Relaxed structures from a DFT study of Zr on In's site at the intrinsic stacking fault on (111) in InSb (F-43m)

They can include metastable forms, forms that only their symmetry keeps from distorting, and reference structures, such as a clean host or a free molecule. Many lattices were held, and may come from another functional. Learned potentials proposed many of the starting structures, and made any amorphous part.

A periodic cell with the fault and a point defect at one site (59 In, 60 Sb and 1 Zr atoms, charge +1), relaxed in r2SCAN:
120
Lattice="13.928 -8.0413 0 0 16.0826 0 0 0 18.9736" pbc="T T T"
Sb 6.963 -4.019 2.837
Sb 11.607 -4.021 2.836
Sb 0 0.001 2.828
Sb 4.642 0.004 2.832
Sb 9.283 0.001 2.827
Sb 2.323 4.019 2.832
Sb 6.96 4.019 2.832
Sb 11.605 4.02 2.836
Sb 0 8.041 2.837
Sb 4.642 8.04 2.828
Sb 9.283 8.041 2.836
Sb 2.32 12.063 2.836
In 9.285 -5.361 3.774
In 2.321 -1.337 3.771
In 6.963 -1.337 3.771
In 11.604 -1.339 3.768
In 0.002 2.68 3.771
In 4.642 2.681 3.777
In 9.282 2.679 3.771
In 2.323 6.7 3.772
In 6.961 6.7 3.771
In 11.608 6.702 3.769
In -0.001 10.723 3.774
In 4.642 10.72 3.768
Sb 9.284 -5.361 6.618
Sb 13.918 -5.357 6.619
Sb 6.963 -1.35 6.618
Sb 11.603 -1.339 6.613
Sb 4.642 2.68 6.627
Sb 9.292 2.685 6.618
Sb 2.312 6.706 6.619
Sb 6.971 6.705 6.618
Sb 11.608 6.703 6.613
Sb -0.001 10.721 6.618
Sb 4.642 10.719 6.613
Sb 2.319 14.733 6.618
In 2.31 1.334 7.546
In 6.975 1.334 7.547
In 4.642 5.374 7.547
In 9.289 -2.682 7.563
In 13.921 -2.678 7.562
In 11.609 1.338 7.564
In 9.291 5.364 7.561
In 13.923 5.358 7.563
In 2.321 9.386 7.564
In 6.963 9.385 7.564
In 11.602 9.38 7.564
In 4.642 13.396 7.562
Sb 9.29 -2.684 10.418
Sb 13.92 -2.676 10.416
Sb 2.316 1.337 10.429
Sb 6.967 1.338 10.429
Sb 11.611 1.336 10.419
Sb 4.643 5.364 10.429
Sb 9.292 5.365 10.416
Sb 13.922 5.36 10.418
Sb 2.32 9.387 10.419
Sb 6.962 9.387 10.419
Sb 11.602 9.378 10.419
Sb 4.642 13.394 10.416
Zr 4.642 2.68 11.342
In 9.285 -5.362 11.386
In 13.897 -5.344 11.393
In 6.964 -1.376 11.392
In 11.601 -1.339 11.388
In 9.316 2.697 11.392
In 13.926 2.681 11.386
In 2.291 6.719 11.393
In 6.994 6.719 11.393
In 11.61 6.704 11.388
In 4.64 10.716 11.388
In 2.321 14.706 11.394
Sb 9.284 -5.36 14.235
Sb 13.919 -5.359 14.239
Sb 6.966 -1.348 14.238
Sb 11.608 -1.341 14.237
Sb 4.643 2.68 14.173
Sb 9.293 2.683 14.238
Sb 2.316 6.708 14.239
Sb 6.969 6.707 14.239
Sb 11.605 6.701 14.237
Sb 0 10.722 14.235
Sb 4.643 10.724 14.237
Sb 2.318 14.735 14.24
In 4.642 -2.681 15.189
In 9.294 -2.683 15.187
In 13.926 -2.679 15.189
In 2.301 1.33 15.182
In 6.985 1.328 15.181
In 11.613 1.336 15.188
In 4.642 5.385 15.182
In 9.288 5.363 15.189
In 13.92 5.357 15.188
In 2.323 9.391 15.188
In 6.963 9.39 15.188
In 11.598 9.377 15.188
Sb 11.604 -6.7 18.027
Sb 9.284 -2.682 18.026
Sb 13.926 -2.679 18.028
Sb 2.324 1.343 18.021
Sb 6.959 1.343 18.02
Sb 11.608 1.341 18.027
Sb 4.642 5.356 18.02
Sb 9.286 5.362 18.028
Sb 2.319 9.383 18.027
Sb 6.964 9.383 18.027
Sb -0.001 13.4 18.027
Sb 4.642 13.401 18.028
In 6.964 -4.02 18.971
In 11.606 -4.02 18.971
In 4.642 -0.002 18.966
In 9.286 -0.001 18.96
In 2.318 4.022 18.966
In 6.966 4.022 18.966
In 11.606 4.021 18.97
In 0 8.041 18.971
In 4.642 8.043 18.961
In 9.284 8.042 18.971
In 13.925 8.041 18.961
In 2.321 12.063 18.971

A periodic cell with the fault and a point defect at one site (59 In, 60 Sb and 1 Zr atoms, charge +1), relaxed in r2SCAN:
120
Lattice="13.928 -8.0413 0 0 16.0826 0 0 0 18.9736" pbc="T T T"
Sb 6.968 -4.022 2.827
Sb 11.601 -4.018 2.834
Sb 4.649 -0.004 2.826
Sb 9.288 -0.003 2.827
Sb 2.321 4.029 2.826
Sb 6.967 4.023 2.833
Sb 11.602 4.019 2.827
Sb 0 8.046 2.827
Sb 4.642 8.046 2.827
Sb 9.281 8.039 2.827
Sb 13.92 8.037 2.826
Sb 2.321 12.057 2.833
In 2.321 -1.34 3.746
In 0 2.68 3.746
In 4.642 2.68 3.746
In 6.971 -1.344 3.766
In 11.612 -1.336 3.77
In 9.286 2.674 3.771
In 13.922 2.684 3.771
In 2.321 6.71 3.766
In 6.958 6.705 3.771
In 11.598 6.697 3.765
In 4.649 10.725 3.77
In 9.285 10.715 3.771
Sb 9.283 -5.358 6.615
Sb 2.32 -1.329 6.623
Sb 6.97 -1.344 6.609
Sb 11.604 -1.338 6.615
Sb 0.009 2.675 6.623
Sb 4.632 2.675 6.624
Sb 9.286 2.682 6.615
Sb 2.321 6.709 6.609
Sb 6.966 6.702 6.615
Sb 11.6 6.697 6.609
Sb 0.001 10.719 6.615
Sb 4.643 10.719 6.615
In 4.668 -2.693 7.584
In 9.289 -2.681 7.578
Zr 2.321 1.34 7.581
In 6.988 1.324 7.583
In 11.606 1.341 7.581
In 13.901 5.348 7.583
In 0.001 5.39 7.584
In 4.64 5.39 7.583
In 9.281 5.359 7.579
In 2.322 9.386 7.578
In 6.964 9.381 7.581
In 11.581 9.365 7.584
Sb 9.283 -2.68 10.427
Sb 13.926 -2.673 10.43
Sb 2.32 1.34 10.403
Sb 6.971 1.338 10.43
Sb 11.606 1.34 10.43
Sb 4.643 5.369 10.43
Sb 9.285 5.361 10.428
Sb 13.92 5.357 10.43
Sb 2.32 9.38 10.427
Sb 6.963 9.382 10.43
Sb 11.598 9.378 10.43
Sb 4.648 13.397 10.43
In 9.279 -5.356 11.384
In 13.897 -5.344 11.39
In 6.965 -1.341 11.388
In 11.597 -1.339 11.384
In 4.67 2.697 11.389
In 9.29 2.685 11.385
In 2.32 6.704 11.388
In 6.97 6.704 11.385
In 11.601 6.699 11.389
In 0.001 10.715 11.385
In 4.639 10.714 11.385
In 2.32 14.708 11.39
Sb 9.285 -5.36 14.235
Sb 2.321 -1.34 14.237
Sb 6.968 -1.343 14.238
Sb 11.607 -1.339 14.235
Sb -0.001 2.681 14.237
Sb 4.644 2.682 14.237
Sb 9.285 2.681 14.235
Sb 2.321 6.707 14.238
Sb 6.964 6.701 14.235
Sb 11.603 6.7 14.239
Sb 0 10.722 14.235
Sb 4.643 10.722 14.235
In 4.648 -2.681 15.178
In 9.291 -2.682 15.183
In 2.322 1.341 15.175
In 6.969 1.337 15.178
In 11.606 1.341 15.178
In 0.001 5.366 15.179
In 4.641 5.367 15.178
In 9.282 5.359 15.183
In 13.923 5.359 15.179
In 2.322 9.388 15.183
In 6.964 9.382 15.178
In 11.602 9.379 15.179
Sb 4.644 -2.682 18.02
Sb 9.287 -2.682 18.024
Sb 2.321 1.34 18.017
Sb 6.965 1.339 18.02
Sb 11.606 1.34 18.019
Sb -0.001 5.363 18.02
Sb 4.642 5.363 18.02
Sb 9.282 5.359 18.025
Sb 13.926 5.36 18.021
Sb 2.321 9.384 18.024
Sb 6.963 9.382 18.019
Sb 11.604 9.381 18.021
In 6.966 -4.022 18.96
In 11.61 -4.022 18.962
In 0 0.001 18.954
In 4.642 0 18.954
In 9.287 0 18.959
In 2.321 4.021 18.954
In 6.96 4.019 18.962
In 11.604 4.019 18.96
In -0.001 8.045 18.96
In 4.643 8.044 18.959
In 9.283 8.041 18.96
In 2.321 12.066 18.962

A periodic cell with the fault and a point defect at one site (59 In, 60 Sb and 1 Zr atoms, charge +1), relaxed in r2SCAN:
120
Lattice="13.928 -8.0413 0 0 16.0826 0 0 0 18.9736" pbc="T T T"
In 6.967 -4.022 0.003
In 11.598 -4.015 0.006
In 9.288 -0.001 0.003
In 6.971 4.026 0.006
In 11.602 4.019 0.003
In -0.001 8.046 0.003
In 4.642 8.046 0.003
In 9.281 8.04 0.003
In 2.321 12.053 0.006
Sb 11.603 -4.019 2.842
Sb 0.006 0.005 2.829
Sb 4.634 0.005 2.828
Sb 9.283 0.002 2.84
Sb 13.924 -0.001 2.839
Sb 2.32 4.013 2.828
Sb 6.965 4.023 2.841
Sb 11.607 4.02 2.84
Sb 4.642 8.04 2.84
Sb 9.284 8.044 2.84
Sb 2.32 12.06 2.841
Sb 6.96 12.062 2.839
In 9.283 -5.359 3.783
In 13.924 -5.359 3.777
In 6.961 -1.339 3.772
In 11.604 -1.339 3.783
In 4.644 2.683 3.776
In 9.286 2.682 3.782
In 2.32 6.7 3.772
In 6.964 6.703 3.782
In 11.607 6.702 3.772
In -0.001 10.721 3.782
In 4.641 10.72 3.782
In 2.32 14.74 3.777
Sb 2.319 -1.336 6.621
Sb 6.962 -1.34 6.615
Sb 11.606 -1.339 6.624
Sb 0.002 2.678 6.621
Sb 4.638 2.679 6.62
Sb 9.284 2.68 6.624
Sb 13.925 2.68 6.624
Sb 2.319 6.701 6.615
Sb 6.962 6.702 6.624
Sb 11.606 6.702 6.615
Sb 4.642 10.722 6.624
Sb 9.283 10.722 6.624
In 11.606 -6.7 7.564
In 4.64 -2.678 7.564
In 9.284 -2.679 7.562
In 2.321 1.341 7.573
In 6.961 1.34 7.564
In 11.605 1.341 7.568
In 0 5.359 7.564
In 4.64 5.36 7.564
In 9.285 5.362 7.562
In 2.32 9.381 7.562
In 6.962 9.381 7.568
In -0.001 13.404 7.563
Sb 4.649 -2.686 10.423
Sb 9.283 -2.68 10.418
Sb 13.926 -2.671 10.424
Sb 2.32 1.34 10.434
Sb 6.97 1.337 10.423
Sb 11.606 1.34 10.423
Sb 4.642 5.37 10.423
Sb 9.284 5.361 10.417
Sb 13.919 5.357 10.423
Sb 2.319 9.38 10.417
Sb 6.963 9.382 10.423
Sb 11.597 9.377 10.424
In 9.28 -5.358 11.371
In 13.914 -5.355 11.352
In 6.965 -1.342 11.371
In 11.599 -1.339 11.37
In 4.652 2.687 11.353
In 9.288 2.683 11.37
In 2.32 6.704 11.371
In 6.967 6.703 11.37
In 11.6 6.698 11.371
In -0.001 10.717 11.37
In 4.639 10.716 11.37
In 2.32 14.728 11.352
Sb 9.278 -5.356 14.226
Sb 13.914 -5.353 14.235
Sb 6.969 -1.344 14.225
Sb 11.599 -1.337 14.225
Sb 4.655 2.688 14.236
Sb 9.29 2.686 14.225
Sb 2.32 6.709 14.225
Sb 6.97 6.704 14.225
Sb 11.599 6.697 14.225
Sb 0 10.714 14.225
Sb 4.641 10.714 14.225
Sb 2.32 14.728 14.234
Zr 2.321 1.34 15.113
In 9.289 -2.682 15.19
In 13.923 -2.642 15.195
In 6.997 1.323 15.195
In 11.605 1.341 15.188
In 13.895 5.339 15.194
In 4.644 5.4 15.195
In 9.28 5.359 15.19
In 2.321 9.386 15.19
In 6.963 9.381 15.188
In 11.571 9.365 15.195
In 4.673 13.381 15.194
Sb 11.6 -6.694 18.031
Sb 9.281 -2.678 18.028
Sb 13.919 -2.679 18.031
Sb 2.32 1.34 17.954
Sb 6.968 1.348 18.031
Sb 11.605 1.341 18.027
Sb 4.65 5.363 18.031
Sb 9.288 5.363 18.028
Sb 2.32 9.378 18.028
Sb 6.963 9.382 18.027
Sb 0.002 13.395 18.03
Sb 4.638 13.395 18.03
In 4.657 -0.008 18.964
In 2.32 4.038 18.964
In 13.912 8.033 18.965

A periodic cell with the fault and a point defect at one site (59 In, 60 Sb and 1 Zr atoms, charge +1), relaxed in r2SCAN:
120
Lattice="13.928 -8.0413 0 0 16.0826 0 0 0 18.9736" pbc="T T T"
Sb 11.605 -4.018 2.828
Sb 4.642 0.01 2.833
Sb 9.291 -0.003 2.823
Sb 13.925 0.002 2.827
Sb 2.328 4.016 2.833
Sb 6.956 4.016 2.832
Sb 11.609 4.022 2.828
Sb 4.642 8.048 2.823
Sb 9.288 8.042 2.828
Sb 13.921 8.037 2.823
Sb 2.322 12.059 2.828
Sb 6.964 12.059 2.828
In 9.286 -5.361 3.788
In 13.903 -5.377 3.79
In 6.99 -1.353 3.79
In 11.611 -1.342 3.785
Zr 4.642 2.681 3.776
In 9.309 2.665 3.79
In 2.323 6.731 3.79
In 6.962 6.731 3.79
In 11.601 6.698 3.786
In 0 10.722 3.788
In 4.643 10.726 3.785
In 2.295 14.73 3.79
Sb 9.285 -5.36 6.627
Sb 13.923 -5.355 6.628
Sb 6.961 -1.347 6.627
Sb 11.605 -1.338 6.623
Sb 4.643 2.681 6.605
Sb 9.29 2.687 6.627
Sb 2.314 6.703 6.627
Sb 6.972 6.702 6.627
Sb 11.61 6.703 6.624
Sb 0 10.722 6.627
Sb 4.643 10.719 6.623
Sb 2.324 14.736 6.628
In 9.29 -2.681 7.579
In 13.921 -2.676 7.58
In 2.296 1.326 7.585
In 6.991 1.326 7.584
In 11.61 1.338 7.579
In 4.643 5.392 7.584
In 9.294 5.366 7.581
In 13.924 5.359 7.579
In 2.323 9.386 7.579
In 6.964 9.385 7.579
In 11.603 9.38 7.579
In 4.643 13.394 7.58
Sb 9.286 -2.681 10.43
Sb 13.925 -2.679 10.429
Sb 2.319 1.339 10.431
Sb 6.964 1.34 10.43
Sb 11.607 1.338 10.429
Sb 4.642 5.361 10.43
Sb 9.287 5.362 10.43
Sb 13.926 5.362 10.43
Sb 2.321 9.382 10.43
Sb 6.962 9.383 10.43
Sb 11.606 9.38 10.43
Sb 4.642 13.399 10.429
In 9.285 -5.362 11.377
In 13.922 -5.357 11.377
In 6.962 -1.346 11.377
In 11.604 -1.341 11.383
In 4.641 2.68 11.373
In 9.289 2.683 11.377
In 13.926 2.681 11.377
In 2.315 6.702 11.377
In 6.968 6.703 11.377
In 11.605 6.701 11.383
In 4.64 10.72 11.383
In 2.322 14.736 11.377
Sb 9.285 -5.36 14.23
Sb 13.925 -5.362 14.23
Sb 6.967 -1.343 14.229
Sb 11.61 -1.341 14.236
Sb 4.643 2.681 14.227
Sb 9.288 2.68 14.23
Sb 2.32 6.705 14.229
Sb 6.965 6.704 14.23
Sb 11.605 6.7 14.236
Sb 0.001 10.722 14.23
Sb 4.644 10.726 14.236
Sb 2.319 14.741 14.23
In 11.604 -6.701 15.173
In 4.643 -2.675 15.176
In 9.289 -2.681 15.172
In 2.322 1.341 15.164
In 6.966 1.339 15.164
In 11.61 1.34 15.172
In 0.005 5.358 15.175
In 4.643 5.363 15.164
In 9.283 5.36 15.175
In 2.322 9.385 15.172
In 6.965 9.384 15.172
In -0.001 13.4 15.173
Sb 9.289 -2.682 18.016
Sb 13.92 -2.676 18.021
Sb 2.312 1.335 18.012
Sb 6.971 1.335 18.012
Sb 11.609 1.338 18.016
Sb 4.642 5.37 18.012
Sb 9.292 5.365 18.021
Sb 13.924 5.359 18.016
Sb 2.322 9.386 18.016
Sb 6.963 9.386 18.016
Sb 11.603 9.379 18.016
Sb 4.643 13.394 18.021
In 4.642 0 18.93
In 2.321 4.021 18.93
In 6.964 4.021 18.929
In 6.971 -4.018 18.96
In 11.606 -4.027 18.96
In 9.293 -0.004 18.956
In 11.608 4.014 18.96
In 0.005 8.047 18.96
In 9.28 8.046 18.96
In 13.92 8.037 18.956
In 4.643 8.05 18.955
In 2.315 12.065 18.96

A periodic cell with the fault and a point defect at one site (59 In, 60 Sb and 1 Zr atoms, charge +1), relaxed in r2SCAN:
120
Lattice="13.928 -8.0413 0 0 16.0826 0 0 0 18.9736" pbc="T T T"
In 6.968 -4.023 0.001
In 11.606 -3.988 0.006
In 4.669 -0.017 0.007
In 9.284 0 0.003
In 6.957 4.018 0.001
In 11.577 4.006 0.006
In 2.319 4.053 0.007
In -0.001 8.047 0.001
In 4.642 8.041 0.003
In 9.257 8.024 0.006
In 2.348 12.047 0.006
Sb 6.961 -4.019 2.836
Sb 11.598 -4.019 2.84
Sb 0 0 2.81
Sb 4.647 0.006 2.84
Sb 9.285 0 2.838
Sb 2.328 4.023 2.84
Sb 6.965 4.022 2.837
Sb 11.608 4.014 2.84
Sb -0.001 8.039 2.836
Sb 4.642 8.042 2.838
Sb 9.279 8.047 2.84
Sb 2.318 12.054 2.84
In 9.277 -5.356 3.787
In 2.345 -1.354 3.788
In 6.968 -1.342 3.786
In 11.606 -1.335 3.786
In -0.001 2.709 3.788
In 4.649 2.685 3.787
In 9.281 2.679 3.786
In 2.321 6.706 3.786
In 6.96 6.699 3.786
In 11.583 6.688 3.788
In -0.001 10.714 3.787
In 4.646 10.72 3.786
Sb 9.281 -5.359 6.625
Sb 2.317 -1.338 6.625
Sb 6.964 -1.34 6.625
Sb 11.604 -1.339 6.625
Sb -0.001 2.677 6.625
Sb 4.645 2.682 6.625
Sb 9.284 2.679 6.625
Sb 2.321 6.702 6.625
Sb 6.961 6.702 6.625
Sb 11.609 6.703 6.625
Sb -0.001 10.718 6.625
Sb 4.642 10.72 6.625
In 11.6 -6.698 7.569
In 4.645 -2.682 7.567
In 9.286 -2.68 7.574
In 2.326 1.344 7.569
In 6.963 1.339 7.574
In 11.605 1.341 7.574
In -0.001 5.365 7.567
In 4.641 5.361 7.574
In 9.281 5.359 7.567
In 2.321 9.382 7.574
In 6.963 9.381 7.574
In -0.001 13.396 7.569
Sb 11.605 -6.701 10.422
Sb 4.643 -2.682 10.42
Sb 9.284 -2.682 10.427
Sb 13.926 -2.679 10.421
Sb 2.32 1.34 10.422
Sb 6.961 1.34 10.427
Sb 11.606 1.341 10.427
Sb 4.641 5.359 10.427
Sb 9.281 5.359 10.42
Sb 13.926 5.36 10.422
Sb 2.319 9.382 10.427
Sb 6.963 9.382 10.427
In 9.285 -5.362 11.374
In 13.926 -5.36 11.366
In 6.962 -1.34 11.37
In 11.604 -1.341 11.37
In 4.639 2.679 11.375
In 9.284 2.679 11.37
In 13.926 2.682 11.374
In 2.32 6.7 11.37
In 6.961 6.701 11.37
In 11.603 6.7 11.366
In 4.64 10.721 11.37
In 2.32 14.741 11.366
Sb 9.278 -5.357 14.232
Sb 2.328 -1.344 14.225
Sb 6.966 -1.344 14.226
Sb 11.608 -1.335 14.226
Sb -0.001 2.689 14.225
Sb 4.647 2.684 14.233
Sb 9.279 2.68 14.226
Sb 2.318 6.706 14.226
Sb 6.96 6.697 14.226
Sb 11.598 6.696 14.225
Sb -0.001 10.715 14.233
Sb 4.647 10.721 14.226
In 11.605 -6.7 15.145
In 2.321 1.341 15.146
In -0.001 13.402 15.145
In 4.649 -2.684 15.169
In 9.292 -2.675 15.171
In 6.964 1.332 15.171
In 11.598 1.344 15.171
In -0.001 5.37 15.169
In 4.635 5.366 15.171
In 9.277 5.357 15.169
In 2.329 9.385 15.171
In 6.963 9.374 15.171
Sb 11.607 -6.702 18.023
Sb 4.648 -2.684 18.012
Sb 9.281 -2.678 18.015
Sb 2.317 1.339 18.025
Sb 6.965 1.342 18.015
Sb 11.606 1.337 18.015
Sb -0.001 5.369 18.012
Sb 4.644 5.362 18.015
Sb 9.277 5.356 18.012
Sb 13.926 5.363 18.024
Sb 2.321 9.378 18.015
Sb 6.96 9.384 18.015
Zr 13.925 8.041 18.95
